Relaxed structures: P42/mnm MgF2(101) on P63mc BeO(10-10)

1 cell of MgF2(101) on 2 of BeO(10-10), with [010] along [0001]; the film is strained by −2.1% and −4.8% in the plane and +3.0% along its normal. The learned potential PET-MAD placed the film on the substrate, for up to three pairs of terminations. DFT then relaxed up to 6 Å on each side of the interface, with the rest of the substrate held and the rest of the film rigid, and the same atoms of each slab alone.

The interface (28 Be, 32 F, 16 Mg and 28 O atoms), relaxed in r2SCAN+rVV10:
104
Lattice="0 4.3662 0 -5.3774 0 0 0 0 50.4" pbc="T T F"
O -2.69 2.743 7.251
O -0.001 2.743 7.251
Be -2.69 4.226 7.474
Be -0.002 4.226 7.474
Be -4.034 2.197 7.885
Be -1.345 2.197 7.885
O -4.035 0.538 7.951
O -1.346 0.538 7.951
O -4.034 2.722 9.543
O -1.345 2.722 9.543
Be -4.033 4.351 9.574
Be -1.344 4.351 9.574
O -2.689 0.537 10.302
O 0 0.537 10.302
Be -2.689 2.193 10.295
Be -0.001 2.193 10.295
Be -2.689 0 11.856
Be 0 0 11.856
O -2.689 2.716 11.856
O 0 2.716 11.856
O -4.033 0.533 12.633
O -1.344 0.533 12.633
Be -4.033 2.183 12.633
Be -1.344 2.183 12.633
Be -4.033 0 14.185
Be -1.344 0 14.185
O -4.033 2.716 14.185
O -1.344 2.716 14.185
O -2.689 0.533 14.961
O 0 0.533 14.961
Be -2.689 2.183 14.961
Be 0 2.183 14.961
Be -2.689 0 16.513
Be 0 0 16.513
O -2.689 2.716 16.513
O 0 2.716 16.513
O -4.033 0.533 17.289
O -1.344 0.533 17.289
Be -4.033 2.183 17.289
Be -1.344 2.183 17.289
Be -4.029 0.003 18.849
Be -1.352 0.005 18.848
O -4.023 2.718 18.832
O -1.338 2.719 18.837
O -2.694 0.533 19.631
O -0.004 0.541 19.611
Be -5.364 2.185 19.584
Be -2.679 2.177 19.601
O -5.334 2.725 21.14
Be -0.021 0.029 21.181
O -2.664 2.71 21.159
Be -2.695 4.365 21.248
Be -4.005 2.086 21.84
Be -1.288 2.166 21.813
O -4.076 0.496 21.979
O -1.361 0.596 21.966
F -3.834 2.491 23.4
F -1.129 2.767 23.352
Mg -4.99 3.949 23.912
Mg -2.313 1.527 24.186
F -3.482 0.275 24.928
F -0.784 0.657 24.95
F -4.951 2.881 25.838
F -2.259 2.461 25.907
Mg -0.708 1.601 26.72
Mg -3.443 3.746 26.713
F -1.893 0.297 27.529
F -4.572 0.695 27.546
F -0.653 2.49 28.498
F -3.346 2.878 28.502
Mg -4.51 1.593 29.328
Mg -1.821 3.776 29.329
F -0.278 0.292 30.147
F -2.965 0.709 30.148
F -4.424 2.476 31.111
F -1.732 2.892 31.112
Mg -2.879 1.593 31.93
Mg -0.19 3.776 31.931
F -4.024 0.292 32.749
F -1.333 0.709 32.75
F -2.793 2.476 33.712
F -0.101 2.892 33.714
Mg -1.248 1.593 34.532
Mg -3.936 3.776 34.533
F -2.393 0.292 35.351
F -5.079 0.709 35.352
F -1.161 2.476 36.314
F -3.846 2.892 36.316
Mg -4.994 1.593 37.133
Mg -2.304 3.776 37.134
F -0.761 0.292 37.952
F -3.448 0.709 37.953
F -4.94 2.468 38.925
F -2.254 2.901 38.926
Mg -3.399 1.61 39.748
Mg -0.711 3.757 39.747
F -4.53 0.27 40.515
F -1.841 0.73 40.515
F -3.36 2.427 41.607
F -0.67 2.938 41.607
Mg -1.758 1.467 42.332
Mg -4.449 3.897 42.334
F -2.9 0.204 43.171
F -0.208 0.799 43.171

The strained slab of P42/mnm MgF2(101) alone (32 F and 16 Mg atoms), relaxed in r2SCAN+rVV10:
48
Lattice="0 4.3662 0 -5.3774 0 0 0 0 33.6" pbc="T T F"
F -3.924 2.377 6.867
F -1.236 3.004 6.868
Mg -2.361 1.719 7.688
Mg -5.049 3.661 7.688
F -3.436 0.239 8.413
F -0.75 0.772 8.414
F -2.28 2.446 9.511
F -4.969 2.934 9.511
Mg -0.712 1.58 10.275
Mg -3.4 3.799 10.275
F -1.853 0.281 11.097
F -4.542 0.732 11.097
F -0.667 2.468 12.076
F -3.355 2.912 12.076
Mg -4.501 1.598 12.897
Mg -1.812 3.781 12.898
F -0.268 0.298 13.716
F -2.955 0.715 13.717
F -4.414 2.482 14.68
F -1.722 2.898 14.681
Mg -2.869 1.598 15.499
Mg -0.18 3.781 15.5
F -4.014 0.298 16.318
F -1.323 0.715 16.319
F -2.783 2.482 17.282
F -0.091 2.898 17.283
Mg -1.238 1.598 18.101
Mg -3.926 3.781 18.102
F -2.383 0.298 18.92
F -5.069 0.715 18.921
F -1.152 2.482 19.883
F -3.837 2.898 19.885
Mg -4.984 1.598 20.703
Mg -2.295 3.781 20.703
F -0.751 0.298 21.521
F -3.438 0.715 21.523
F -4.93 2.474 22.494
F -2.244 2.907 22.495
Mg -3.39 1.616 23.317
Mg -0.701 3.763 23.316
F -4.521 0.275 24.084
F -1.832 0.736 24.084
F -3.35 2.433 25.176
F -0.661 2.943 25.176
Mg -1.749 1.473 25.901
Mg -4.439 3.903 25.903
F -2.89 0.21 26.741
F -0.199 0.805 26.741
